Relaxed point defects in Ti36N43 (R3)

Each is one defect in a periodic cell, named by the atoms that it adds and removes. Nearby atoms may have rearranged, and its site needn't be the most stable one. Unless it was free, the lattice is the bulk crystal's, which may come from another functional.

One interstitial H atom (HN43Ti36), relaxed in r2SCAN with the lattice free:
80
Lattice="-0.0017 -0.0012 7.2812 9.7706 -5.6348 -16.9907 9.7646 5.6378 16.9863" pbc="T T T"
Ti 11.088 -4.596 -12.221
N 9.546 -3.837 -10.968
Ti 7.992 -3.347 -9.706
N 11.252 -4.511 -8.534
H 10.505 -5.113 -8.172
Ti 12.454 -3.508 -7.273
N 13.865 -2.472 -6.056
N 7.878 -3.241 -6.029
N 10.969 -2.843 -6.023
Ti 9.378 -2.183 -4.888
Ti 6.317 -2.638 -4.779
Ti 12.305 -1.766 -4.8
N 12.44 -3.588 -3.659
N 4.78 -1.894 -3.685
N 7.735 -1.561 -3.646
N 10.692 -1.221 -3.606
Ti 3.2 -1.374 -2.453
Ti 10.922 -2.957 -2.422
Ti 6.123 -0.936 -2.428
N 9.302 -2.155 -1.266
N 1.683 -0.686 -1.265
N 6.435 -2.561 -1.178
N 12.194 -1.823 -1.175
N 15.266 -1.394 -1.178
Ti 4.781 -2.021 -0.063
Ti 7.792 -1.692 -0.005
Ti 13.722 -0.762 -0.018
Ti 16.685 -0.344 0.033
Ti 10.68 -1.183 0.068
N 3.259 -1.324 1.166
N 6.139 -0.917 1.211
N 9.035 -0.552 1.171
N 12.115 -0.157 1.2
N 15.016 0.184 1.259
Ti 4.415 -0.248 2.424
Ti 7.532 0.14 2.407
Ti 15.223 -1.443 2.492
N 13.629 -0.707 3.631
N 5.91 0.793 3.632
N 16.52 -0.358 3.687
N 3.026 0.448 3.68
N 8.779 1.209 3.673
N 0.011 0.005 3.883
Ti 9.144 -0.492 4.785
Ti 12.025 -0.21 4.835
Ti 17.986 0.625 4.758
Ti 14.926 0.253 4.907
Ti 4.33 1.502 4.929
N 16.445 1.295 6.02
N 4.556 -0.275 6.06
N 7.505 0.137 6.061
N 10.464 0.522 6.074
N 13.35 0.878 6.056
Ti 2.939 0.395 7.251
Ti 5.89 0.814 7.269
Ti 8.906 1.144 7.348
Ti 11.865 1.518 7.336
N 17.732 0.764 8.413
N 10.208 2.314 8.448
N 4.317 1.367 8.525
N 7.269 1.839 8.487
N 13.127 2.637 8.531
Ti 5.631 2.512 9.637
Ti 13.345 0.983 9.689
Ti 16.401 1.244 9.675
Ti 8.69 2.943 9.701
N 14.763 1.963 10.931
N 6.996 3.489 10.867
N 11.884 1.63 10.966
Ti 7.35 1.951 12.126
Ti 10.269 2.301 12.103
Ti 13.176 2.633 12.204
N 5.746 2.46 13.307
N 8.647 2.801 13.382
N 11.595 3.206 13.392
Ti 6.985 3.565 14.532
Ti 10.019 3.983 14.465
N 8.333 4.532 15.721
Ti 11.501 3.337 17.019
N 10.022 3.692 18.121
